Relaxed structures: P2/c Lu2WO6(100) on P63mc ZnO(11-20)

1 cell of Lu2WO6(100) on 2 of ZnO(11-20), with [010] along [0001]; the film is strained by +0.8% and −0.1% in the plane and −0.1% along its normal. The learned potential PET-MAD placed the film on the substrate, for up to three pairs of terminations. DFT then relaxed up to 6 Å on each side of the interface, with the rest of the substrate held and the rest of the film rigid, and the same atoms of each slab alone.

The interface (24 Lu, 128 O, 12 W and 56 Zn atoms), relaxed in r2SCAN+rVV10:
220
Lattice="5.2019 0 0 0 11.1961 0 0 0 57.6" pbc="T T F"
O 3.242 0.98 6.778
O 0.642 4.628 6.78
O 3.242 6.578 6.778
O 0.642 10.227 6.78
Zn 5.065 0.711 7.023
Zn 2.465 4.895 7.026
Zn 5.065 6.309 7.023
Zn 2.465 10.493 7.026
Zn 2.601 1.911 8.348
Zn 0 3.692 8.347
Zn 2.601 7.509 8.348
Zn 0 9.29 8.347
O 0.631 1.843 8.399
O 3.232 3.761 8.398
O 0.631 7.442 8.399
O 3.232 9.359 8.398
O 3.218 0.95 9.996
Zn 5.193 0.916 10.029
O 0.618 4.651 9.996
Zn 2.592 4.683 10.031
O 3.218 6.548 9.996
Zn 5.193 6.514 10.029
O 0.618 10.249 9.996
Zn 2.592 10.281 10.031
O 0.627 1.866 11.618
Zn 2.603 1.866 11.618
Zn 0.002 3.732 11.618
O 3.228 3.732 11.618
O 0.627 7.464 11.618
Zn 2.603 7.464 11.618
Zn 0.002 9.33 11.618
O 3.228 9.33 11.618
Zn 0.002 0.933 13.234
O 3.228 0.933 13.234
O 0.627 4.665 13.234
Zn 2.603 4.665 13.234
Zn 0.002 6.531 13.234
O 3.228 6.531 13.234
O 0.627 10.263 13.234
Zn 2.603 10.263 13.234
O 0.627 1.866 14.85
Zn 2.603 1.866 14.85
Zn 0.002 3.732 14.85
O 3.228 3.732 14.85
O 0.627 7.464 14.85
Zn 2.603 7.464 14.85
Zn 0.002 9.33 14.85
O 3.228 9.33 14.85
Zn 0.002 0.933 16.466
O 3.228 0.933 16.466
O 0.627 4.665 16.466
Zn 2.603 4.665 16.466
Zn 0.002 6.531 16.466
O 3.228 6.531 16.466
O 0.627 10.263 16.466
Zn 2.603 10.263 16.466
O 0.627 1.866 18.082
Zn 2.603 1.866 18.082
Zn 0.002 3.732 18.082
O 3.228 3.732 18.082
O 0.627 7.464 18.082
Zn 2.603 7.464 18.082
Zn 0.002 9.33 18.082
O 3.228 9.33 18.082
Zn 0.002 0.933 19.698
O 3.228 0.933 19.698
O 0.627 4.665 19.698
Zn 2.603 4.665 19.698
Zn 0.002 6.531 19.698
O 3.228 6.531 19.698
O 0.627 10.263 19.698
Zn 2.603 10.263 19.698
O 0.627 1.866 21.314
Zn 2.603 1.866 21.314
Zn 0.002 3.732 21.314
O 3.228 3.732 21.314
O 0.627 7.464 21.314
Zn 2.603 7.464 21.314
Zn 0.002 9.33 21.314
O 3.228 9.33 21.314
Zn 0.007 0.925 22.916
O 3.239 0.909 22.906
O 0.64 4.655 22.939
O 3.232 6.481 22.877
Zn 5.2 6.502 22.898
O 0.622 10.246 22.945
Zn 2.6 10.255 22.946
Zn 2.616 4.606 22.977
Zn 2.544 7.436 24.409
Zn 2.648 1.84 24.54
O 0.68 1.897 24.469
O 0.574 7.456 24.528
Zn 5.164 9.322 24.544
Zn 0.041 3.748 24.583
O 3.263 3.709 24.601
O 3.189 9.287 24.576
O 3.099 6.438 26.014
O 3.328 0.818 26.069
Zn 0.082 1.025 26.118
Zn 5.035 6.47 26.072
O 0.638 10.294 26.14
O 0.67 4.707 26.209
Zn 2.603 10.223 26.23
Zn 2.658 4.52 26.342
Zn 2.075 7.475 27.233
O 0.886 1.852 27.62
O 0.253 7.641 27.635
Zn 2.767 1.803 27.733
Zn 0.137 3.582 27.741
Zn 4.993 9.801 27.73
O 3.436 3.597 27.86
O 3.06 9.068 27.853
O 3.817 0.427 28.818
O 2.577 6.209 28.858
Lu 4.105 7.761 29.236
O 0.793 4.394 29.615
O 5.167 9.686 29.765
W 1.782 5.707 30.413
W 4.352 0.264 30.505
O 0.567 1.469 30.564
O 0.446 7.061 30.553
O 3.348 1.759 31.139
Lu 4.767 3.37 31.143
O 2.91 7.437 31.084
O 3.196 4.893 31.294
Lu 1.413 9.029 31.266
O 2.934 10.507 31.375
O 0.667 5.098 32.114
O 0.271 10.709 32.14
Lu 1.811 1.051 32.503
Lu 4.295 6.617 32.58
O 0.29 2.588 33.005
O 0.566 8.172 33.019
O 2.899 2.797 33.6
O 3.161 8.388 33.613
Lu 1.41 4.338 34.012
Lu 4.645 9.966 34
O 3.191 0.38 34.09
O 2.871 5.965 34.08
W 4.313 2.061 34.568
O 0.35 6.307 34.648
W 1.747 7.663 34.578
O 0.505 0.718 34.653
O 4.871 3.71 35.199
O 1.189 9.308 35.2
O 2.329 4.146 36.035
O 3.731 9.738 36.035
Lu 2.088 0.097 36.151
Lu 3.975 5.697 36.152
O 3.73 1.657 36.265
O 2.33 7.251 36.264
O 1.19 2.088 37.101
O 4.873 7.686 37.101
O 0.535 10.612 37.648
W 1.754 3.724 37.737
O 0.323 5.016 37.65
W 4.308 9.322 37.738
O 2.844 5.396 38.214
O 3.216 10.997 38.212
Lu 4.649 1.449 38.296
Lu 1.412 7.045 38.295
O 3.204 3.022 38.697
O 2.857 8.619 38.696
O 0.626 3.211 39.337
O 0.233 8.81 39.34
Lu 4.276 4.729 39.747
Lu 1.785 10.328 39.747
O 0.23 0.648 40.156
O 0.626 6.246 40.156
O 2.855 0.842 40.799
O 3.203 6.439 40.8
Lu 1.411 2.414 41.197
Lu 4.651 8.011 41.2
O 2.84 4.064 41.276
O 3.219 9.66 41.277
W 4.307 0.137 41.755
O 0.319 4.443 41.844
W 1.752 5.734 41.755
O 0.541 10.046 41.846
O 4.871 1.773 42.392
O 1.189 7.371 42.394
O 2.329 2.21 43.229
O 3.731 7.801 43.229
Lu 3.975 3.761 43.346
Lu 2.088 9.357 43.345
O 2.33 5.315 43.458
O 3.73 10.917 43.459
O 1.19 0.151 44.294
O 4.873 5.75 44.295
O 0.323 3.079 44.844
O 0.535 8.675 44.842
W 1.754 1.787 44.931
W 4.308 7.386 44.932
O 2.86 3.445 45.426
O 3.197 9.085 45.438
Lu 1.404 5.062 45.521
Lu 4.655 10.717 45.514
O 3.141 1.03 45.92
O 2.896 6.661 45.891
O 0.572 1.241 46.541
O 0.265 6.905 46.523
Lu 1.763 8.436 46.914
Lu 4.227 2.79 47.053
O 0.554 4.306 47.318
O 0.128 9.879 47.462
O 3.13 4.513 48.183
Lu 4.674 5.937 48.232
O 2.792 10.114 48.331
Lu 1.239 0.527 48.426
O 2.728 2.047 48.456
O 3.057 7.481 48.477
O 0.317 2.423 49.097
W 1.771 3.587 49.182
O 0.346 7.996 49.196
W 4.218 9.391 49.244
O 0.962 5.383 49.712
O 5.114 10.728 49.947
Lu 1.956 7.187 50.159
O 3.381 8.777 50.739
O 2.391 3.495 50.772

The strained slab of P2/c Lu2WO6(100) alone (24 Lu, 72 O and 12 W atoms), relaxed in r2SCAN+rVV10:
108
Lattice="5.2019 0 0 0 11.1961 0 0 0 35.84" pbc="T T F"
O 3.775 0.347 6.928
O 2.659 6.272 7.004
Lu 4.108 7.805 7.584
O 0.958 4.271 7.782
O 5.108 9.594 8.03
W 4.338 0.217 8.538
W 1.842 5.617 8.497
O 0.498 7.017 8.547
O 0.58 1.402 8.633
O 3.379 1.754 9.269
Lu 4.84 3.283 9.298
O 2.995 7.512 9.251
O 3.306 4.895 9.374
Lu 1.393 9.049 9.495
O 2.924 10.492 9.484
O 0.752 5.125 10.241
O 0.323 10.698 10.372
Lu 1.854 1.024 10.613
Lu 4.305 6.557 10.777
O 0.326 2.57 11.161
O 0.552 8.111 11.183
O 2.926 2.782 11.746
O 3.151 8.356 11.785
Lu 1.42 4.3 12.174
O 2.881 5.927 12.248
Lu 4.642 9.959 12.155
O 3.183 0.358 12.253
W 4.317 2.03 12.739
W 1.741 7.638 12.75
O 0.496 0.703 12.849
O 0.353 6.263 12.812
O 4.866 3.68 13.364
O 1.184 9.278 13.366
O 2.324 4.117 14.2
O 3.726 9.708 14.201
Lu 2.083 0.067 14.317
Lu 3.97 5.668 14.318
O 3.725 1.627 14.431
O 2.325 7.221 14.43
O 1.185 2.058 15.266
O 4.868 7.656 15.267
O 0.318 4.986 15.816
O 0.53 10.582 15.814
W 1.749 3.694 15.903
W 4.303 9.293 15.904
O 2.839 5.367 16.379
O 3.211 10.967 16.377
Lu 4.644 1.419 16.461
Lu 1.407 7.015 16.461
O 3.2 2.992 16.863
O 2.852 8.589 16.862
O 0.621 3.181 17.502
O 0.228 8.78 17.505
Lu 4.271 4.699 17.912
Lu 1.78 10.298 17.913
O 0.225 0.619 18.321
O 0.621 6.216 18.322
O 2.85 0.812 18.964
O 3.198 6.409 18.966
Lu 1.406 2.384 19.363
O 2.835 4.034 19.441
Lu 4.646 7.981 19.366
O 3.215 9.63 19.443
W 4.302 0.107 19.921
W 1.748 5.704 19.92
O 0.314 4.413 20.009
O 0.536 10.016 20.011
O 4.866 1.743 20.558
O 1.184 7.341 20.559
O 2.324 2.18 21.394
O 3.726 7.771 21.395
Lu 3.97 3.731 21.512
Lu 2.083 9.327 21.51
O 2.325 5.285 21.624
O 3.725 10.887 21.624
O 1.185 0.121 22.46
O 4.868 5.72 22.46
O 0.318 3.049 23.009
O 0.53 8.645 23.007
W 1.749 1.758 23.097
W 4.303 7.356 23.098
O 2.855 3.415 23.592
O 3.192 9.055 23.604
Lu 1.4 5.032 23.686
Lu 4.65 10.687 23.68
O 3.136 1 24.086
O 2.891 6.631 24.057
O 0.567 1.211 24.706
O 0.26 6.875 24.688
Lu 1.758 8.406 25.079
Lu 4.222 2.76 25.219
O 0.549 4.276 25.483
O 0.123 9.849 25.627
O 3.125 4.483 26.349
Lu 4.669 5.907 26.397
O 2.787 10.084 26.497
Lu 1.234 0.497 26.591
O 2.723 2.017 26.621
O 3.052 7.451 26.643
O 0.312 2.393 27.263
W 1.766 3.557 27.348
O 0.341 7.966 27.361
W 4.214 9.361 27.41
O 0.957 5.353 27.877
O 5.109 10.698 28.112
Lu 1.951 7.157 28.324
O 2.386 3.466 28.937
O 3.376 8.748 28.904

The interface (24 Lu, 128 O, 12 W and 56 Zn atoms), relaxed in r2SCAN+rVV10:
220
Lattice="5.2019 0 0 0 11.1961 0 0 0 57.6" pbc="T T F"
O 3.242 0.98 6.596
O 0.642 4.628 6.599
O 3.242 6.578 6.596
O 0.642 10.227 6.599
Zn 5.065 0.711 6.842
Zn 2.465 4.895 6.844
Zn 5.065 6.309 6.842
Zn 2.465 10.493 6.844
O 0.631 1.843 8.218
Zn 2.601 1.911 8.167
Zn 0 3.692 8.166
O 3.232 3.761 8.217
O 0.631 7.442 8.218
Zn 2.601 7.509 8.167
Zn 0 9.29 8.166
O 3.232 9.359 8.217
O 3.218 0.95 9.815
Zn 5.193 0.916 9.848
O 0.618 4.651 9.815
Zn 2.592 4.683 9.85
O 3.218 6.548 9.815
Zn 5.193 6.514 9.848
O 0.618 10.249 9.815
Zn 2.592 10.281 9.85
O 0.627 1.866 11.437
Zn 2.603 1.866 11.437
Zn 0.002 3.732 11.437
O 3.228 3.732 11.437
O 0.627 7.464 11.437
Zn 2.603 7.464 11.437
Zn 0.002 9.33 11.437
O 3.228 9.33 11.437
Zn 0.002 0.933 13.053
O 3.228 0.933 13.053
O 0.627 4.665 13.053
Zn 2.603 4.665 13.053
Zn 0.002 6.531 13.053
O 3.228 6.531 13.053
O 0.627 10.263 13.053
Zn 2.603 10.263 13.053
O 0.627 1.866 14.669
Zn 2.603 1.866 14.669
Zn 0.002 3.732 14.669
O 3.228 3.732 14.669
O 0.627 7.464 14.669
Zn 2.603 7.464 14.669
Zn 0.002 9.33 14.669
O 3.228 9.33 14.669
Zn 0.002 0.933 16.285
O 3.228 0.933 16.285
O 0.627 4.665 16.285
Zn 2.603 4.665 16.285
Zn 0.002 6.531 16.285
O 3.228 6.531 16.285
O 0.627 10.263 16.285
Zn 2.603 10.263 16.285
O 0.627 1.866 17.901
Zn 2.603 1.866 17.901
Zn 0.002 3.732 17.901
O 3.228 3.732 17.901
O 0.627 7.464 17.901
Zn 2.603 7.464 17.901
Zn 0.002 9.33 17.901
O 3.228 9.33 17.901
Zn 0.002 0.933 19.517
O 3.228 0.933 19.517
O 0.627 4.665 19.517
Zn 2.603 4.665 19.517
Zn 0.002 6.531 19.517
O 3.228 6.531 19.517
O 0.627 10.263 19.517
Zn 2.603 10.263 19.517
O 0.627 1.866 21.133
Zn 2.603 1.866 21.133
Zn 0.002 3.732 21.133
O 3.228 3.732 21.133
O 0.627 7.464 21.133
Zn 2.603 7.464 21.133
Zn 0.002 9.33 21.133
O 3.228 9.33 21.133
Zn 5.189 6.498 22.71
O 0.635 10.271 22.727
Zn 2.607 10.283 22.739
Zn 0.017 0.941 22.764
O 3.244 0.946 22.757
O 0.638 4.644 22.75
Zn 2.614 4.656 22.759
O 3.217 6.53 22.752
Zn 0.045 3.645 24.338
O 3.278 3.717 24.345
O 0.594 7.445 24.32
Zn 5.177 9.316 24.291
O 0.674 1.788 24.414
Zn 2.655 1.85 24.408
Zn 2.569 7.493 24.352
O 3.209 9.354 24.354
Zn 5.122 6.35 25.796
O 0.727 4.576 25.944
Zn 2.695 4.655 26.003
O 3.16 6.558 25.977
O 0.624 10.172 25.955
Zn 2.592 10.32 26.006
Zn 0.073 0.861 26.09
O 3.301 0.959 26.052
Zn 4.964 9.012 27.204
Zn 0.154 3.432 27.439
O 3.511 3.782 27.51
O 0.423 7.231 27.453
O 3.165 9.325 27.528
Zn 2.67 2.061 27.576
Zn 2.455 7.554 27.551
O 0.814 1.68 27.689
O 1.312 4.237 29.124
Lu 0.311 6.185 29.3
O 2.181 7.061 29.395
O 3.176 2.412 29.871
O 4.677 8.206 29.921
W 2.343 3.862 30.578
O 3.74 5.167 30.627
O 3.607 10.754 30.82
W 4.95 9.52 31.1
O 0.845 11.06 31.243
Lu 4.588 1.554 31.311
O 1.232 5.562 31.356
Lu 2.669 7.094 31.365
O 0.973 3.016 31.57
O 1.248 8.673 31.915
O 3.507 3.239 32.324
O 3.88 8.859 32.47
Lu 5.068 4.728 32.777
Lu 2.316 10.46 32.801
O 3.922 0.725 33.206
O 3.585 6.298 33.242
O 1.281 0.935 33.843
O 0.978 6.497 33.897
Lu 2.766 2.501 34.223
O 1.302 4.099 34.322
Lu 4.745 8.046 34.31
O 0.949 9.73 34.356
W 5.05 0.206 34.822
W 2.426 5.789 34.805
O 3.817 4.428 34.893
O 3.639 10.084 34.896
O 4.507 1.851 35.444
O 2.987 7.448 35.446
O 1.848 2.287 36.281
O 0.445 7.878 36.281
Lu 0.202 3.838 36.398
Lu 2.088 9.434 36.397
O 1.847 5.392 36.51
O 0.446 10.994 36.511
O 2.987 0.229 37.346
O 4.505 5.827 37.347
O 3.853 3.156 37.896
O 3.641 8.752 37.894
W 2.422 1.865 37.983
W 5.07 7.463 37.984
O 1.333 3.537 38.459
Lu 2.764 5.185 38.541
O 0.96 9.137 38.457
Lu 4.729 10.786 38.541
O 0.972 1.163 38.943
O 1.319 6.759 38.942
O 3.55 1.352 39.582
O 3.944 6.951 39.585
Lu 5.103 2.87 39.992
Lu 2.391 8.468 39.993
O 3.551 4.387 40.402
O 3.946 9.985 40.401
O 0.973 4.579 41.046
O 1.321 10.179 41.044
Lu 2.766 0.554 41.443
Lu 4.728 6.151 41.446
O 1.336 2.204 41.521
O 0.957 7.801 41.523
W 2.424 3.875 42
W 5.072 9.474 42.001
O 3.858 2.584 42.089
O 3.636 8.186 42.091
O 2.987 5.512 42.639
O 4.507 11.11 42.638
O 1.848 0.35 43.474
O 0.445 5.942 43.474
Lu 0.202 1.901 43.592
Lu 2.088 7.497 43.59
O 1.847 3.455 43.704
O 0.446 9.057 43.704
O 4.505 3.89 44.541
O 2.987 9.488 44.54
O 3.853 1.22 45.089
O 3.641 6.816 45.087
W 5.07 5.526 45.178
W 2.422 11.124 45.177
O 1.333 1.577 45.651
Lu 2.759 3.278 45.709
O 0.968 7.226 45.685
Lu 4.712 8.824 45.783
O 1.327 4.829 46.078
O 1.037 10.374 46.221
O 3.956 5.014 46.785
O 3.562 10.63 46.788
Lu 5.172 0.876 47.244
Lu 2.413 6.541 47.198
O 3.625 2.469 47.568
O 3.878 8.084 47.641
O 1.085 2.687 48.085
O 1.183 8.348 48.491
Lu 2.792 9.8 48.635
O 1.069 5.751 48.701
Lu 4.8 4.182 48.806
O 1.395 0.337 48.9
W 2.54 1.855 48.96
O 3.846 0.569 49.204
O 3.726 6.129 49.411
W 5.034 7.518 49.481
O 2.894 3.178 50.117
O 4.067 8.861 50.137
Lu 1.898 5.259 50.599
O 0.303 4.11 50.719
O 0.749 7.11 50.961

The strained slab of P2/c Lu2WO6(100) alone (24 Lu, 72 O and 12 W atoms), relaxed in r2SCAN+rVV10:
108
Lattice="5.2019 0 0 0 11.1961 0 0 0 35.84" pbc="T T F"
O 1.575 4.203 7.019
O 1.919 7.176 7.304
Lu 0.384 5.98 7.391
O 3.429 2.412 7.836
O 4.544 8.057 7.867
W 2.462 3.755 8.51
O 3.777 5.167 8.569
O 3.624 10.689 8.745
W 4.928 9.404 8.994
O 0.857 10.943 9.109
Lu 2.679 7.085 9.174
Lu 4.67 1.466 9.339
O 1.246 5.501 9.279
O 1.065 2.921 9.444
O 1.19 8.582 9.868
O 3.585 3.191 10.3
O 3.846 8.809 10.387
Lu 5.069 4.717 10.735
Lu 2.286 10.4 10.7
O 3.867 0.655 11.161
O 3.55 6.259 11.161
O 1.222 0.903 11.704
O 0.944 6.44 11.855
Lu 2.756 2.451 12.154
O 1.303 4.045 12.241
Lu 4.733 8.006 12.229
O 0.947 9.696 12.285
W 2.422 5.75 12.727
W 5.036 0.155 12.753
O 3.813 4.388 12.828
O 3.642 10.026 12.838
O 4.504 1.806 13.371
O 2.984 7.404 13.372
O 1.845 2.242 14.207
O 0.442 7.833 14.207
Lu 0.198 3.793 14.325
Lu 2.085 9.389 14.323
O 1.843 5.347 14.437
O 0.443 10.949 14.437
O 2.983 0.184 15.273
O 4.502 5.782 15.274
O 3.85 3.111 15.822
O 3.638 8.708 15.82
W 2.419 1.82 15.909
W 5.067 7.418 15.911
O 1.33 3.492 16.386
O 0.957 9.092 16.384
Lu 2.761 5.14 16.467
Lu 4.726 10.741 16.468
O 0.969 1.118 16.869
O 1.316 6.714 16.869
O 3.547 1.307 17.509
O 3.941 6.906 17.512
Lu 5.099 2.825 17.919
Lu 2.388 8.423 17.919
O 3.547 4.342 18.328
O 3.943 9.94 18.328
O 0.97 4.535 18.972
O 1.318 10.134 18.971
Lu 2.763 0.509 19.369
O 1.333 2.159 19.448
Lu 4.724 6.106 19.372
O 0.954 7.756 19.449
W 2.421 3.83 19.927
W 5.069 9.429 19.927
O 3.854 2.539 20.016
O 3.632 8.141 20.018
O 2.984 5.467 20.566
O 4.504 11.065 20.565
O 1.845 0.305 21.401
O 0.442 5.897 21.401
Lu 0.198 1.856 21.518
Lu 2.085 7.452 21.517
O 1.843 3.41 21.63
O 0.443 9.012 21.631
O 4.502 3.845 22.467
O 2.983 9.443 22.467
O 3.85 1.175 23.016
O 3.638 6.771 23.014
W 5.067 5.481 23.104
W 2.419 11.079 23.103
O 1.33 1.532 23.578
Lu 2.756 3.233 23.635
O 0.965 7.181 23.612
Lu 4.709 8.779 23.709
O 1.324 4.784 24.004
O 1.034 10.329 24.148
O 3.953 4.969 24.711
O 3.559 10.585 24.715
Lu 2.41 6.497 25.124
Lu 5.169 0.832 25.171
O 3.622 2.424 25.494
O 3.875 8.039 25.567
O 1.082 2.643 26.012
O 1.18 8.303 26.418
O 1.066 5.706 26.628
Lu 2.789 9.756 26.561
Lu 4.797 4.137 26.733
O 1.392 0.292 26.827
W 2.537 1.81 26.886
O 3.843 0.524 27.131
O 3.723 6.084 27.337
W 5.031 7.473 27.408
O 2.891 3.133 28.043
O 4.064 8.816 28.064
Lu 1.895 5.214 28.526
O 0.3 4.065 28.646
O 0.746 7.065 28.887
